Relaxed structures: Fm-3m Co2FeGa(111) on P63/mmc Cd(0001)

4 cells of Co2FeGa(111) on 7 of Cd(0001), with [01-1] along [5-4-10]; the film is strained by −1.4% and −1.4% in the plane and +1.5% along its normal. The learned potential PET-MAD placed the film on the substrate, for up to three pairs of terminations. DFT then relaxed up to 6 Å on each side of the interface, with the rest of the substrate held and the rest of the film rigid, and the same atoms of each slab alone.

The interface (35 Cd, 32 Co, 16 Fe and 16 Ga atoms), relaxed in r2SCAN+rVV10:
99
Lattice="-1.4905 7.7446 0 -5.9618 -5.1631 0 0 0 38.4" pbc="T T F"
Cd -5.966 -1.722 6.575
Cd -2.986 -1.722 6.575
Cd -4.476 0.86 6.575
Cd -1.495 0.86 6.575
Cd -5.966 3.441 6.575
Cd -2.985 3.441 6.575
Cd -1.495 6.023 6.575
Cd -5.965 -3.441 9.387
Cd -4.474 -0.859 9.387
Cd -1.493 -0.859 9.387
Cd -5.965 1.722 9.387
Cd -2.984 1.722 9.387
Cd -4.474 4.304 9.387
Cd -1.493 4.304 9.387
Cd -5.962 -1.721 12.11
Cd -2.981 -1.721 12.11
Cd -4.471 0.86 12.11
Cd -1.49 0.861 12.11
Cd -5.962 3.442 12.11
Cd -2.981 3.442 12.11
Cd -1.49 6.024 12.11
Cd -6.076 -3.432 14.628
Cd -4.369 4.379 14.638
Cd -5.861 1.595 14.666
Cd -1.475 4.305 14.983
Cd -1.46 -0.835 15.434
Cd -4.422 -0.909 15.454
Cd -2.973 1.714 15.501
Cd -5.976 3.483 16.861
Cd -6.356 -2.107 17.655
Cd -6.933 0.778 17.678
Cd -3.165 3.986 17.667
Cd -3.625 -1.807 18.409
Cd -1.143 0.393 18.39
Cd -4.246 1.439 18.378
Co -5.982 3.451 19.503
Co -5.495 -0.455 19.677
Co -2.171 2.432 19.669
Co -2.82 5.842 19.673
Fe -3.005 0.021 20.417
Fe -5.935 -2.621 20.489
Fe -6.702 1.367 20.509
Fe -3.824 3.883 20.496
Co -3.745 -2.103 21.194
Co -0.795 0.439 21.185
Co -4.466 1.722 21.19
Co -1.512 4.314 21.212
Ga -5.984 3.459 22.043
Ga -5.242 -0.41 22.102
Ga -2.255 2.164 22.102
Ga -3.003 6.037 22.1
Co -5.981 -2.569 22.906
Co -3.004 0.012 22.888
Co -6.731 1.308 22.913
Co -3.752 3.885 22.908
Fe -3.748 -2.137 23.72
Fe -0.772 0.442 23.719
Fe -4.492 1.729 23.72
Fe -1.514 4.312 23.745
Co -5.241 -0.423 24.549
Co -2.259 2.16 24.549
Co -5.986 3.45 24.526
Co -3.005 6.031 24.548
Ga -5.986 -2.575 25.372
Ga -3.005 0.006 25.372
Ga -6.731 1.297 25.372
Ga -3.75 3.879 25.372
Co -3.75 -2.145 26.2
Co -0.769 0.437 26.2
Co -4.495 1.728 26.2
Co -1.514 4.309 26.2
Fe -5.24 -0.424 27.028
Fe -2.259 2.158 27.028
Fe -5.986 3.449 27.028
Fe -3.005 6.03 27.028
Co -5.986 -2.575 27.856
Co -3.005 0.006 27.856
Co -6.731 1.297 27.856
Co -3.75 3.879 27.856
Ga -3.75 -2.145 28.684
Ga -0.769 0.437 28.684
Ga -4.495 1.728 28.684
Ga -1.514 4.309 28.684
Co -5.24 -0.424 29.512
Co -2.259 2.158 29.512
Co -5.986 3.449 29.512
Co -3.005 6.03 29.512
Fe -5.986 -2.575 30.34
Fe -3.005 0.006 30.34
Fe -6.731 1.297 30.34
Fe -3.75 3.879 30.34
Co -3.75 -2.145 31.168
Co -0.769 0.437 31.168
Co -4.495 1.728 31.168
Co -1.514 4.309 31.168
Ga -5.24 -0.424 31.996
Ga -2.259 2.158 31.996
Ga -5.986 3.449 31.996
Ga -3.005 6.03 31.996

The strained slab of Fm-3m Co2FeGa(111) alone (32 Co, 16 Fe and 16 Ga atoms), relaxed in r2SCAN+rVV10:
64
Lattice="-1.4905 7.7446 0 -5.9618 -5.1631 0 0 0 25.6" pbc="T T F"
Co -5.234 -0.421 6.667
Co -2.253 2.16 6.667
Co -5.979 3.451 6.667
Co -2.998 6.033 6.667
Fe -5.979 -2.572 7.528
Fe -2.998 0.009 7.528
Fe -6.724 1.3 7.528
Fe -3.743 3.881 7.528
Co -3.743 -2.143 8.141
Co -0.762 0.439 8.141
Co -4.489 1.729 8.141
Co -1.508 4.311 8.141
Ga -5.234 -0.422 9.096
Ga -2.253 2.159 9.096
Ga -5.979 3.45 9.096
Ga -2.998 6.032 9.096
Co -5.98 -2.576 9.924
Co -2.999 0.006 9.924
Co -6.725 1.297 9.924
Co -3.744 3.878 9.924
Fe -3.745 -2.147 10.734
Fe -0.764 0.435 10.734
Fe -4.49 1.725 10.734
Fe -1.509 4.307 10.734
Co -5.236 -0.427 11.551
Co -2.255 2.154 11.551
Co -5.981 3.445 11.551
Co -3 6.027 11.551
Ga -5.982 -2.581 12.386
Ga -3.001 0 12.386
Ga -6.727 1.291 12.386
Ga -3.746 3.872 12.386
Co -3.746 -2.151 13.214
Co -0.765 0.43 13.214
Co -4.491 1.721 13.214
Co -1.51 4.303 13.214
Fe -5.237 -0.43 14.042
Fe -2.256 2.151 14.042
Fe -5.982 3.442 14.042
Fe -3.001 6.024 14.042
Co -5.982 -2.581 14.87
Co -3.001 0 14.87
Co -6.727 1.291 14.87
Co -3.746 3.872 14.87
Ga -3.746 -2.151 15.698
Ga -0.765 0.43 15.698
Ga -4.491 1.721 15.698
Ga -1.51 4.303 15.698
Co -5.237 -0.43 16.526
Co -2.256 2.151 16.526
Co -5.982 3.442 16.526
Co -3.001 6.024 16.526
Fe -5.982 -2.581 17.354
Fe -3.001 0 17.354
Fe -6.727 1.291 17.354
Fe -3.746 3.872 17.354
Co -3.746 -2.151 18.182
Co -0.765 0.43 18.182
Co -4.491 1.721 18.182
Co -1.51 4.303 18.182
Ga -5.237 -0.43 19.01
Ga -2.256 2.151 19.01
Ga -5.982 3.442 19.01
Ga -3.001 6.024 19.01
